Relaxed surfaces of Ca4In2O (I41/amd)

Miller indices refer to the conventional cell with roughly a = 4.9 Å, c = 28.4 Å. A slab's termination, or an adsorbate's site, needn't be the most stable one. Unless it was free, the lattice is the bulk crystal's, which may come from another functional.

A (1 1 10) slab (40 Ca, 20 In and 10 O atoms), relaxed in r2SCAN+rVV10:
70
Lattice="6.9277 0 0 0 22.1052 0 0 0 25.8047" pbc="T T F"
Ca 5.344 5.191 7.417
Ca 5.047 16.244 7.417
Ca 0.949 7.94 8.178
Ca 2.515 18.993 8.178
In 4.364 8.29 8.317
In 6.028 19.343 8.317
Ca 2.653 10.94 8.743
Ca 0.811 21.993 8.743
In 6.095 10.787 8.837
In 4.297 21.84 8.837
O 4.35 4.014 8.858
O 6.042 15.067 8.858
Ca 2.542 2.824 9.275
Ca 0.922 13.877 9.275
Ca 5.881 2.65 9.725
Ca 4.511 13.703 9.725
Ca 4.118 5.56 10.435
Ca 6.274 16.613 10.435
In 0.743 5.571 10.474
In 2.721 16.624 10.474
O 0.89 1.374 10.592
O 2.574 12.426 10.592
In 2.468 8.257 11.067
Ca 6.017 8.287 11.135
In 0.996 19.31 11.067
Ca 4.375 19.339 11.135
Ca 2.718 0.106 11.669
Ca 0.745 11.159 11.669
Ca 6.194 0.002 11.782
Ca 4.198 11.054 11.782
Ca 0.974 2.859 12.419
Ca 2.49 13.912 12.419
In 4.365 2.969 12.674
In 6.027 14.022 12.674
O 5.947 9.794 12.902
O 4.445 20.847 12.902
In 6.027 5.567 13.13
In 4.365 16.619 13.13
Ca 2.49 5.677 13.386
Ca 0.974 16.729 13.386
Ca 4.198 8.534 14.022
Ca 6.194 19.587 14.022
Ca 0.745 8.43 14.136
Ca 2.718 19.483 14.136
Ca 4.375 0.249 14.67
In 0.996 0.279 14.738
In 2.468 11.331 14.738
Ca 6.017 11.302 14.67
O 2.574 7.162 15.213
O 0.89 18.215 15.213
In 2.721 2.964 15.33
In 0.743 14.017 15.33
Ca 6.274 2.975 15.369
Ca 4.118 14.028 15.369
Ca 4.511 5.886 16.079
Ca 5.881 16.939 16.079
Ca 0.922 5.712 16.53
Ca 2.542 16.764 16.53
O 6.042 4.521 16.946
O 4.35 15.574 16.946
In 6.095 8.802 16.968
In 4.297 19.854 16.968
Ca 2.653 8.648 17.061
Ca 0.811 19.701 17.061
In 6.028 0.245 17.488
In 4.364 11.298 17.488
Ca 2.515 0.595 17.627
Ca 0.949 11.648 17.627
Ca 5.047 3.345 18.388
Ca 5.344 14.397 18.388

A (112) slab (32 Ca, 16 In and 8 O atoms), relaxed in r2SCAN+rVV10:
56
Lattice="6.9277 0 0 0 14.1664 0 0 0 28.4478" pbc="T T F"
Ca 5.503 3.593 7.904
Ca 4.889 10.677 7.904
Ca 0.806 0.969 8.312
Ca 2.658 8.052 8.312
In 4.357 0.604 8.562
In 6.035 7.687 8.562
O 0.536 3.059 9.185
O 2.927 10.142 9.185
Ca 0.911 5.27 9.645
Ca 2.552 12.353 9.645
In 4.217 5.58 9.893
In 6.175 12.663 9.893
Ca 2.665 2.651 10.585
Ca 0.799 9.734 10.585
Ca 6.133 2.546 10.978
Ca 4.259 9.629 10.978
Ca 4.288 0.004 11.993
In 2.544 7.019 11.983
Ca 6.104 7.087 11.993
In 0.92 14.102 11.983
O 4.324 2.239 12.572
O 6.067 9.322 12.572
Ca 4.304 4.494 13.075
In 0.884 4.595 13.128
Ca 6.087 11.578 13.075
In 2.58 11.678 13.128
Ca 2.531 1.861 14.121
Ca 0.933 8.944 14.121
Ca 5.994 1.834 14.327
Ca 4.397 8.917 14.327
In 6.044 6.184 15.32
In 4.348 13.267 15.32
Ca 2.623 6.284 15.373
Ca 0.84 13.367 15.373
O 0.86 1.456 15.876
O 2.603 8.539 15.876
Ca 0.824 3.692 16.455
In 4.383 3.76 16.465
Ca 2.64 10.775 16.455
In 6.008 10.843 16.465
Ca 2.669 1.149 17.47
Ca 0.795 8.233 17.47
Ca 6.129 1.044 17.862
Ca 4.263 8.127 17.862
In 2.711 5.199 18.554
In 0.753 12.282 18.554
Ca 6.016 5.508 18.803
Ca 4.375 12.591 18.803
O 4 0.637 19.262
O 6.391 7.72 19.262
In 0.893 3.091 19.886
In 2.571 10.175 19.886
Ca 4.269 2.726 20.136
Ca 6.122 9.81 20.136
Ca 2.039 0.102 20.544
Ca 1.425 7.185 20.544

A (103) slab (24 Ca, 12 In and 6 O atoms), relaxed in r2SCAN+rVV10:
42
Lattice="4.8986 0 0 -2.4493 15.5782 0 0 0 26.9383" pbc="T T F"
Ca 1.225 11.502 6.719
Ca -1.225 14.362 7.44
In 3.674 4.383 7.958
Ca 1.225 6.354 8.021
Ca 3.674 0.915 8.581
O 1.225 0.66 8.703
In -1.225 11.275 8.684
Ca 1.225 2.899 9.478
In 1.225 13.147 9.526
Ca -1.225 7.788 9.737
O 1.225 7.771 9.794
Ca 1.225 9.916 10.526
Ca -1.225 15.217 10.75
In 3.674 4.623 10.919
Ca 1.225 6.689 11.822
Ca -1.225 11.932 11.827
In 3.674 1.704 11.899
Ca 1.225 3.565 12.924
O -1.225 13.995 12.86
Ca 1.225 14.023 12.878
In -1.225 8.88 13.069
In 1.225 10.723 13.869
Ca 1.225 0.461 14.014
O 1.225 5.609 14.078
Ca 3.674 5.58 14.06
In 3.674 2.321 15.039
Ca 1.225 7.671 15.111
Ca -1.225 12.914 15.116
In 1.225 14.98 16.019
Ca 1.225 4.387 16.188
Ca -1.225 9.688 16.412
O -1.225 11.833 17.144
Ca 1.225 11.816 17.201
In 3.674 6.456 17.412
Ca 1.225 1.126 17.461
O 1.225 3.366 18.235
In 1.225 8.328 18.254
Ca 3.674 3.11 18.358
Ca -1.225 13.25 18.918
In 1.225 15.221 18.98
Ca 1.225 5.242 19.499
Ca -1.225 8.101 20.219

A (101) slab (24 Ca, 12 In and 6 O atoms), relaxed in r2SCAN+rVV10:
42
Lattice="4.8986 0 0 -2.4493 13.953 0 0 0 29.1006" pbc="T T F"
Ca 1.225 1.108 7.557
Ca 1.225 5.745 8.008
O 1.225 3.375 8.109
Ca 3.674 3.489 8.135
In -1.225 7.59 8.774
Ca 1.225 10.119 8.868
In -1.225 12.476 9.546
In 3.674 0.531 9.766
Ca 1.225 3.009 10.395
In 3.674 5.294 10.854
Ca 1.225 7.411 11.08
Ca -1.225 9.687 11.438
O 1.225 9.706 11.486
Ca 1.225 11.973 11.854
Ca 1.225 0.224 12.321
O 1.225 2.498 12.787
Ca 3.674 2.54 12.787
Ca 1.225 4.802 13.195
In 3.674 6.92 13.518
Ca 1.225 9.306 13.904
In -1.225 11.649 14.418
In 1.225 13.678 14.683
Ca 1.225 2.068 15.197
In 3.674 4.454 15.582
Ca 1.225 6.571 15.906
Ca -1.225 8.833 16.314
O 1.225 8.875 16.314
Ca 1.225 11.149 16.779
Ca -1.225 13.353 17.247
O 1.225 1.667 17.615
Ca 3.674 1.687 17.662
Ca 1.225 3.962 18.02
In 3.674 6.08 18.246
Ca 1.225 8.365 18.705
In -1.225 10.843 19.334
In 1.225 12.85 19.554
Ca 1.225 1.254 20.232
In 3.674 3.784 20.326
Ca -1.225 7.885 20.965
O 1.225 7.998 20.992
Ca 1.225 5.629 21.093
Ca 1.225 10.265 21.544

A (105) slab (24 Ca, 12 In and 6 O atoms), relaxed in r2SCAN+rVV10:
42
Lattice="4.8986 0 0 -2.4493 18.4028 0 0 0 26.3503" pbc="T T F"
Ca -1.225 15.559 7.947
Ca 3.674 6.214 8.202
Ca -1.225 9.9 8.243
In 3.674 3.023 8.775
Ca 1.225 17.68 9.105
O -1.225 17.521 9.171
In 1.225 14.425 9.571
O 3.674 7.994 9.807
In 1.225 4.591 9.907
Ca 1.225 8.011 9.936
In 1.225 11.358 9.891
Ca 1.225 1.251 10.098
Ca -1.225 13.001 11.164
Ca -1.225 16.377 11.176
Ca -1.225 9.648 11.543
Ca 3.674 6.282 11.637
Ca 3.674 2.883 11.911
In 1.225 18.092 12.653
Ca 1.225 14.625 12.894
In 1.225 11.261 13.05
O -1.225 14.679 12.951
In 1.225 8.088 13.301
O 3.674 4.671 13.399
Ca 1.225 4.725 13.456
In 1.225 1.258 13.698
Ca -1.225 16.467 14.44
Ca -1.225 13.068 14.713
Ca -1.225 9.702 14.808
Ca 3.674 2.973 15.175
Ca 3.674 6.349 15.186
Ca 1.225 18.099 16.252
Ca 1.225 11.339 16.414
In 1.225 14.759 16.443
In 1.225 7.992 16.459
O -1.225 11.356 16.544
In 1.225 4.925 16.779
Ca 1.225 1.67 17.245
O 3.674 1.829 17.179
In -1.225 16.327 17.576
Ca -1.225 9.45 18.107
Ca -1.225 13.136 18.148
Ca 3.674 3.791 18.403

A (1 1 14) slab (48 Ca, 24 In and 12 O atoms), relaxed in r2SCAN+rVV10:
84
Lattice="6.9277 0 0 0 27.8675 0 0 0 25.2893" pbc="T T F"
Ca 4.378 5.386 7.141
Ca 2.549 19.32 7.141
Ca 6.033 13.35 7.939
Ca 0.894 27.283 7.939
In 2.58 13.791 8.102
In 4.348 27.725 8.102
Ca 0.762 7.664 8.539
Ca 6.165 21.597 8.539
O 4.307 3.853 8.571
O 2.621 17.787 8.571
In 4.206 8.133 8.882
In 2.722 22.067 8.882
Ca 2.612 2.456 8.972
Ca 6.007 2.454 8.965
Ca 0.921 16.388 8.965
Ca 4.316 16.39 8.972
Ca 2.476 10.765 9.534
Ca 4.452 24.699 9.534
In 5.96 10.494 9.709
In 0.968 24.428 9.709
O 0.895 0.878 9.907
O 6.032 14.811 9.907
Ca 4.278 5.05 10.442
Ca 2.649 18.984 10.442
In 0.823 5.11 10.613
In 6.105 19.043 10.613
Ca 0.782 13.345 10.835
Ca 4.264 13.349 10.839
Ca 2.663 27.283 10.839
Ca 6.145 27.279 10.835
In 2.457 7.613 11.445
In 4.471 21.547 11.445
Ca 5.995 7.714 11.56
Ca 0.933 21.648 11.56
O 2.476 11.824 11.712
O 4.452 25.758 11.712
Ca 0.866 2.11 11.904
Ca 6.062 16.043 11.904
In 4.358 2.103 12.098
In 2.57 16.037 12.098
Ca 4.169 10.314 12.631
Ca 2.759 24.248 12.631
Ca 0.705 10.391 12.658
Ca 6.223 24.325 12.658
In 6.034 4.668 13.192
In 0.894 18.602 13.192
Ca 2.598 4.661 13.385
Ca 4.33 18.595 13.385
O 5.94 8.88 13.577
O 0.988 22.814 13.577
Ca 2.531 12.991 13.729
Ca 4.396 26.925 13.729
In 5.921 13.091 13.844
In 1.007 27.025 13.844
Ca 0.8 7.355 14.451
Ca 4.246 7.36 14.454
Ca 2.681 21.294 14.454
Ca 6.127 21.289 14.451
In 2.641 1.661 14.677
In 4.287 15.595 14.677
Ca 6.113 1.721 14.847
Ca 0.814 15.655 14.847
O 2.569 5.893 15.382
O 4.359 19.827 15.382
In 2.496 10.21 15.581
In 4.432 24.144 15.581
Ca 5.939 9.94 15.755
Ca 0.988 23.873 15.755
Ca 0.852 4.315 16.317
Ca 4.385 4.317 16.324
Ca 6.076 18.249 16.317
Ca 2.543 18.25 16.324
In 0.742 12.572 16.407
In 6.186 26.505 16.407
O 6.085 2.918 16.718
O 0.843 16.852 16.718
Ca 4.226 13.041 16.75
Ca 2.701 26.975 16.75
In 6.044 6.914 17.188
In 0.884 20.847 17.188
Ca 2.57 7.355 17.351
Ca 4.358 21.289 17.351
Ca 6.013 1.385 18.148
Ca 0.914 15.319 18.148

A (001) slab (8 Ca, 4 In and 2 O atoms), relaxed in r2SCAN+rVV10 with the first 5 atoms held:
14
Lattice="4.8986 0 0 0 4.8986 0 0 0 26.439" pbc="T T F"
In 0 3.674 12.006
Ca 2.449 1.225 12.061
Ca 0 1.225 14.378
O 2.449 1.225 14.393
Ca 2.449 3.674 14.407
Ca 2.449 1.225 7.359
Ca 0 3.674 7.375
O 2.449 3.674 7.541
In 0 1.225 9.849
Ca 2.449 3.674 9.785
Ca 2.449 1.225 16.744
In 0 3.674 16.817
In 2.449 3.674 18.82
Ca 0 1.225 19.272

A (215) slab (48 Ca, 24 In and 12 O atoms), relaxed in r2SCAN+rVV10:
84
Lattice="10.9536 0 0 -5.4768 14.7879 0 0 0 27.4305" pbc="T T F"
Ca -1.904 13.051 7.55
Ca -1.248 3.472 7.995
Ca 7.61 6.016 8.033
In 5.619 8.399 8.331
Ca 3.05 10.84 8.424
O -2.243 11.223 8.644
In 1.146 13.659 8.636
Ca -1.842 9.057 8.678
In 4.468 1.087 8.893
Ca 2.188 3.48 8.957
O 7.731 3.931 9.008
In -0.045 6.231 9.001
Ca 4.431 13.996 9.406
Ca 6.653 11.268 9.483
Ca 3.154 6.794 9.615
Ca 7.54 1.706 9.71
Ca 5.498 4.22 9.826
In 1.124 9.136 10.389
Ca -1.007 11.779 10.43
O 4.33 11.833 10.353
In -3.366 14.474 10.385
In -0.071 2.003 10.775
O 3.317 4.605 10.772
Ca 8.735 4.606 11.015
In 6.656 7.353 11.009
Ca 4.334 9.63 11.239
Ca 2.224 12.249 11.46
Ca 0.021 14.739 11.732
Ca 3.334 2.478 11.813
Ca 1.122 5.076 11.889
Ca -1.133 7.576 11.946
In -3.274 9.97 12.354
Ca 5.466 12.604 12.423
O 0.004 12.596 12.541
In 8.74 0.498 12.582
In 6.571 2.834 12.819
Ca 4.419 5.553 12.79
O -1.08 5.443 12.996
In 2.198 8.025 13.106
Ca 0 10.409 13.31
Ca 1.065 0.759 13.538
Ca -2.222 12.922 13.457
Ca -1.065 3.298 13.892
Ca 7.698 5.923 13.973
Ca 5.477 8.436 14.12
In 3.279 10.82 14.324
O -4.397 13.402 14.434
In 4.382 1.223 14.611
Ca 1.058 13.292 14.64
In 2.213 3.559 14.849
O 5.473 6.248 14.889
Ca 0.011 6.24 15.007
In -2.203 8.875 15.076
Ca 6.61 11.269 15.485
Ca 4.355 13.769 15.541
Ca 7.62 1.579 15.618
Ca 5.456 4.105 15.699
Ca 3.253 6.595 15.971
Ca 1.143 9.215 16.191
In -1.179 11.492 16.422
Ca -3.259 14.238 16.416
In 0.071 2.053 16.655
O 2.16 14.24 16.658
In 8.843 4.371 17.046
Ca 6.484 7.066 17
In 4.352 9.709 17.041
O 1.146 7.011 17.078
Ca -0.021 14.624 17.605
Ca 3.413 2.351 17.72
Ca 2.323 12.05 17.816
Ca -1.176 7.577 17.948
Ca 1.046 4.848 18.024
O 3.223 0.126 18.423
In 5.522 12.613 18.429
Ca 8.766 0.577 18.474
In 6.486 2.97 18.538
In 4.331 5.186 18.795
O 7.72 7.622 18.786
Ca 7.319 9.787 18.753
Ca 2.427 8.005 19.006
In -0.142 10.446 19.1
Ca 1.248 0.585 19.436
Ca -2.133 12.828 19.398
Ca 7.381 5.794 19.88

A (2 1 11) slab (56 Ca, 28 In and 14 O atoms), relaxed in r2SCAN+rVV10:
98
Lattice="10.9536 0 0 3.2861 18.272 0 0 0 26.3555" pbc="T T F"
Ca 6.395 12.25 7.578
Ca 5.305 1.218 7.657
Ca 7.13 7.818 7.736
Ca 7.52 16.089 7.749
In 6.654 4.1 8.018
O 13.006 16.235 7.976
Ca 11.029 16.87 8.124
In 8.925 10.561 8.303
In 9.734 13.59 8.371
In 8.642 1.856 8.456
Ca 9.76 4.837 8.479
Ca 3.368 17.59 8.856
Ca 10.872 8.123 9.034
Ca 11.981 11.319 8.998
Ca 13.255 14.413 8.952
Ca 1.269 2.485 9.088
O 5.533 8.168 9.144
O 8.65 17.564 9.162
In 2.02 5.575 9.556
Ca 3.475 8.86 9.577
In 4.357 12.046 9.938
In 4.318 3.224 10.026
In 5.51 14.96 10.071
Ca 5.383 6.253 10.184
Ca 6.598 18.225 10.18
O 12.1 9.528 10.497
Ca 6.614 9.525 10.559
Ca 7.713 12.675 10.729
Ca 6.566 0.717 10.771
O 1.124 0.767 10.759
Ca 8.873 15.82 10.794
Ca 7.647 3.931 11.063
In 8.764 6.969 11.189
In 11.008 13.473 11.449
Ca 9.853 1.431 11.481
Ca 9.917 10.263 11.468
In 10.88 4.7 11.71
In 12.072 16.435 11.651
Ca 12.145 7.772 12.065
Ca 2.239 10.936 12.176
O 7.73 10.937 12.3
Ca 4.301 17.249 12.334
Ca 2.116 2.164 12.411
Ca 3.243 14.086 12.355
O 7.638 2.117 12.467
Ca 3.285 5.285 12.573
In 4.414 8.345 13.005
Ca 5.529 11.685 13.059
In 6.588 14.901 13.061
Ca 5.424 2.761 13.297
In 7.652 17.817 13.294
In 6.539 6.101 13.35
Ca 7.668 9.161 13.783
O 3.315 12.329 13.889
Ca 8.838 12.282 13.945
Ca 7.711 0.36 14.001
Ca 9.939 15.469 14.022
O 3.224 3.509 14.056
Ca 8.714 3.51 14.18
Ca 9.763 6.674 14.291
In 11.027 9.747 14.646
In 13.121 16.283 14.704
In 10.899 0.973 14.906
Ca 1.037 4.183 14.888
Ca 12.054 13.015 14.875
In 2.189 7.477 15.166
Ca 3.307 10.515 15.293
Ca 3.241 1.771 15.626
Ca 4.387 13.729 15.584
O 9.829 13.679 15.597
Ca 5.366 16.898 15.561
Ca 4.34 4.922 15.797
O 9.807 4.918 15.859
Ca 5.571 8.193 16.171
Ca 7.642 14.493 16.176
In 6.636 11.222 16.329
In 8.73 17.758 16.285
In 6.597 2.4 16.417
Ca 7.479 5.586 16.779
In 8.934 8.871 16.8
O 5.421 6.278 17.212
O 5.59 15.154 17.193
Ca 11.036 6.323 17.321
Ca 9.685 11.961 17.268
Ca 8.652 0.034 17.404
Ca 9.927 3.127 17.358
Ca 10.871 15.128 17.5
Ca 12.147 9.61 17.876
In 2.311 12.59 17.899
In 1.22 0.856 17.984
In 2.029 3.885 18.053
Ca 3.211 15.848 18.231
In 4.299 10.346 18.338
O 12.187 16.483 18.379
Ca 3.824 6.628 18.62
Ca 6.719 16.629 18.606
Ca 5.649 13.229 18.698
Ca 4.559 2.196 18.777

A (3 1 10) slab (64 Ca, 32 In and 16 O atoms), relaxed in r2SCAN+rVV10:
112
Lattice="15.4908 0 0 0 15.7695 0 0 0 26.7559" pbc="T T F"
Ca 3.749 14.13 7.551
Ca 9.426 4.232 7.999
Ca 7.483 6.94 7.997
Ca 13.533 11.526 8.084
In 4.405 1.327 8.566
In 0.552 9.371 8.734
O 7.376 4.639 8.819
Ca 2.708 7.103 8.838
Ca 14.216 15.095 8.809
In 10.551 6.998 8.95
O 3.354 12.475 8.86
In 6.648 15.117 8.889
Ca 5.093 4.764 9.329
Ca 3.788 10.368 9.309
Ca 8.726 12.415 9.274
Ca 1.196 12.563 9.412
Ca 12.747 4.45 9.479
Ca 7.257 2.383 9.692
In 1.812 0.027 9.928
In 15.081 2.271 9.882
In 11.258 10.092 9.885
O 14.264 12.96 9.94
Ca 9.833 15.745 9.915
Ca 13.511 7.838 9.972
O 2.784 5.258 10.111
In 5.702 7.942 10.315
Ca 0.441 5.492 10.717
Ca 11.995 13.237 10.703
Ca 4.332 13.338 10.689
Ca 2.66 3.086 10.757
Ca 8.114 5.405 10.887
In 10.376 2.985 11.13
Ca 14.358 10.931 11.195
O 9.669 13.73 11.227
O 13.62 5.815 11.32
Ca 8.865 8.587 11.305
In 6.579 10.858 11.267
In 12.727 0.831 11.422
Ca 4.95 0.768 11.617
In 1.228 8.742 11.603
Ca 7.389 14.174 11.933
Ca 15.065 14.102 12.014
Ca 3.502 6.191 12.085
Ca 11.261 6.259 12.058
Ca 9.622 11.693 12.439
In 5.838 3.725 12.629
Ca 13.609 3.837 12.588
In 1.924 11.673 12.552
O 5.029 14.507 12.688
Ca 0.446 1.466 12.793
In 8.119 1.601 12.82
O 8.917 6.624 12.791
Ca 4.18 9.385 12.848
In 12.021 9.455 12.893
Ca 2.682 14.74 13.346
Ca 10.433 14.866 13.333
Ca 14.352 6.99 13.423
Ca 6.613 7.116 13.41
In 1.175 4.486 13.936
In 12.764 12.401 13.863
Ca 5.114 12.471 13.908
Ca 8.849 4.621 13.963
O 0.378 15.232 13.965
In 3.457 2.361 14.127
O 4.265 7.349 14.067
Ca 11.176 2.25 14.168
In 7.371 10.183 14.204
Ca 15.163 10.163 14.317
Ca 9.721 7.754 14.742
Ca 13.524 15.597 14.698
Ca 5.793 15.666 14.671
Ca 1.906 7.683 14.823
Ca 4.345 5.319 15.139
In 8.066 13.115 15.153
In 12.058 5.255 15.334
O 11.165 0.271 15.436
O 15.116 8.126 15.529
In 2.715 10.999 15.489
Ca 0.429 13.269 15.451
In 14.41 3.101 15.626
Ca 10.427 10.925 15.561
Ca 1.181 0.681 15.869
Ca 8.853 0.595 16.039
Ca 6.635 3 15.999
Ca 4.963 8.519 16.067
Ca 12.79 8.619 16.053
In 3.592 13.914 16.441
O 6.51 0.829 16.645
In 7.483 6.06 16.828
Ca 14.952 6.111 16.84
O 10.522 8.897 16.816
Ca 11.274 14.018 16.784
In 9.704 3.815 16.874
In 13.527 11.765 16.871
Ca 2.037 3.704 17.064
Ca 12.038 1.637 17.277
Ca 8.099 9.294 17.344
Ca 4.201 1.322 17.427
Ca 5.507 11.488 17.447
Ca 0.568 9.441 17.482
In 14.234 14.858 17.806
O 1.918 1.448 17.937
In 2.647 6.739 17.867
Ca 10.569 6.761 17.947
O 5.94 9.381 17.896
Ca 6.587 14.753 17.918
In 8.742 12.485 18.022
In 4.89 4.76 18.19
Ca 11.252 10.331 18.672
Ca 15.359 1.855 18.757
Ca 1.811 14.916 18.759
Ca 5.545 7.726 19.205

A (106) slab (56 Ca, 28 In and 14 O atoms), relaxed in r2SCAN+rVV10 with the first 42 atoms held:
98
Lattice="4.8986 0 0 0 40.2321 0 0 0 28.4619" pbc="T T F"
In 3.674 5.405 12.487
Ca 3.674 8.815 12.548
Ca 3.674 15.501 12.528
Ca 3.674 18.873 12.548
Ca 3.674 25.559 12.528
In 3.674 35.579 12.487
In 3.674 2.186 12.63
O 1.225 8.824 12.558
In 3.674 12.244 12.63
Ca 3.674 22.264 12.589
Ca 3.674 28.95 12.569
Ca 3.674 32.322 12.589
O 1.225 38.998 12.558
Ca 3.674 39.008 12.569
Ca 1.225 3.653 14.2
Ca 1.225 7.045 14.241
In 1.225 13.674 14.16
Ca 1.225 17.103 14.241
O 3.674 17.093 14.231
In 1.225 23.732 14.16
Ca 1.225 27.141 14.22
O 3.674 27.151 14.231
Ca 1.225 33.827 14.2
Ca 1.225 37.199 14.22
Ca 1.225 0.358 14.262
Ca 1.225 10.416 14.262
In 1.225 20.512 14.302
In 1.225 30.57 14.302
In 3.674 1.826 15.832
In 3.674 32 15.832
O 1.225 5.246 15.903
Ca 3.674 5.236 15.893
Ca 3.674 11.922 15.873
Ca 3.674 15.294 15.893
Ca 3.674 18.685 15.934
Ca 3.674 21.98 15.873
Ca 3.674 25.371 15.914
Ca 3.674 28.743 15.934
O 1.225 35.42 15.903
Ca 3.674 35.429 15.914
In 3.674 8.665 15.975
In 3.674 38.839 15.975
Ca 1.225 0.557 7.636
Ca 1.225 4.36 7.656
Ca 1.225 10.259 7.737
O 1.225 2.47 9.095
Ca 3.674 12.265 9.126
Ca 3.674 19.089 9.087
Ca 3.674 2.438 9.242
In 3.674 8.929 9.234
O 1.225 12.066 9.19
Ca 3.674 22.754 9.319
In 3.674 39.47 9.318
In 3.674 5.763 9.352
In 3.674 15.889 9.399
Ca 3.674 28.662 9.392
Ca 1.225 14.011 10.515
Ca 1.225 37.438 10.601
Ca 1.225 7.329 10.675
In 1.225 17.349 10.682
O 3.674 20.726 10.798
Ca 1.225 30.75 10.808
Ca 1.225 3.958 10.933
Ca 1.225 20.735 10.93
In 1.225 27.214 10.904
O 3.674 30.428 10.891
Ca 1.225 0.578 10.957
Ca 1.225 10.654 11.001
In 1.225 24.09 11.037
In 1.225 34.202 11.155
In 1.225 10.042 17.307
In 1.225 20.154 17.425
Ca 1.225 0.054 17.529
Ca 1.225 3.434 17.505
Ca 1.225 23.509 17.532
Ca 1.225 33.59 17.461
O 3.674 13.816 17.571
In 1.225 17.03 17.558
Ca 1.225 13.494 17.654
O 3.674 23.518 17.664
In 1.225 26.895 17.78
Ca 1.225 36.915 17.787
Ca 1.225 6.806 17.861
Ca 1.225 30.233 17.947
In 3.674 4.774 19.143
Ca 3.674 15.582 19.07
Ca 3.674 21.49 19.143
In 3.674 28.355 19.063
In 3.674 38.481 19.11
Ca 3.674 1.574 19.22
In 3.674 35.315 19.228
Ca 3.674 31.979 19.336
O 1.225 32.178 19.272
O 1.225 1.541 19.367
Ca 3.674 25.155 19.375
Ca 1.225 33.985 20.725
Ca 1.225 3.455 20.825
Ca 1.225 39.884 20.806

A (104) slab (48 Ca, 24 In and 12 O atoms), relaxed in r2SCAN+rVV10 with the first 36 atoms held:
84
Lattice="4.8986 0 0 0 33.7445 0 0 0 28.9952" pbc="T T F"
In 3.674 6.444 12.115
In 1.225 14.88 12.115
Ca 3.674 23.361 12.147
Ca 1.225 31.798 12.147
In 3.674 3.317 12.892
Ca 1.225 11.708 12.86
Ca 3.674 20.144 12.86
In 1.225 28.625 12.892
Ca 1.225 8.399 13.509
Ca 3.674 16.812 13.492
Ca 1.225 25.248 13.492
O 3.674 25.26 13.501
O 1.225 33.696 13.501
Ca 3.674 33.708 13.509
Ca 1.225 5.067 14.141
Ca 3.674 13.503 14.141
In 1.225 21.894 14.109
In 3.674 30.33 14.109
Ca 1.225 1.85 14.854
In 3.674 10.331 14.887
In 1.225 18.767 14.887
Ca 3.674 27.158 14.854
O 1.225 6.965 15.495
Ca 3.674 6.954 15.486
Ca 1.225 15.413 15.503
O 3.674 15.401 15.495
Ca 3.674 23.849 15.503
Ca 1.225 32.262 15.486
In 3.674 3.6 16.103
In 1.225 12.036 16.103
Ca 3.674 20.517 16.135
Ca 1.225 28.953 16.135
Ca 1.225 8.864 16.849
Ca 3.674 17.3 16.849
In 3.674 0.472 16.881
In 1.225 25.781 16.881
Ca 1.225 4.599 7.646
Ca 1.225 0.91 8.063
Ca 3.674 25.629 8.521
In 1.225 31.555 8.992
In 3.674 6.236 9.115
Ca 1.225 27.905 9.441
O 1.225 2.833 9.465
Ca 3.674 2.88 9.591
Ca 3.674 19.905 9.571
O 3.674 27.718 9.553
Ca 1.225 8.071 9.977
In 3.674 33.225 9.98
Ca 3.674 16.27 10.092
In 1.225 24.625 10.267
Ca 3.674 29.914 10.448
Ca 1.225 4.7 10.924
In 1.225 21.604 10.978
In 3.674 13.236 11.053
O 3.674 18.254 11.423
Ca 1.225 1.357 11.461
Ca 3.674 9.885 11.479
O 1.225 9.683 11.625
Ca 1.225 18.281 11.558
Ca 3.674 26.713 11.607
Ca 3.674 13.948 17.388
Ca 1.225 22.38 17.437
O 1.225 30.978 17.37
Ca 1.225 5.56 17.534
Ca 3.674 30.776 17.516
O 3.674 22.407 17.572
In 3.674 27.425 17.942
In 1.225 19.057 18.017
Ca 1.225 2.217 18.071
Ca 3.674 10.747 18.547
In 1.225 16.036 18.729
Ca 3.674 24.391 18.903
In 3.674 7.436 19.015
Ca 1.225 32.591 19.018
Ca 3.674 4.037 19.404
O 3.674 12.943 19.443
Ca 3.674 20.756 19.424
O 1.225 4.083 19.53
Ca 1.225 12.756 19.554
In 3.674 0.681 19.88
In 1.225 9.107 20.003
Ca 3.674 15.032 20.474
Ca 1.225 6.006 20.932
Ca 1.225 2.318 21.349
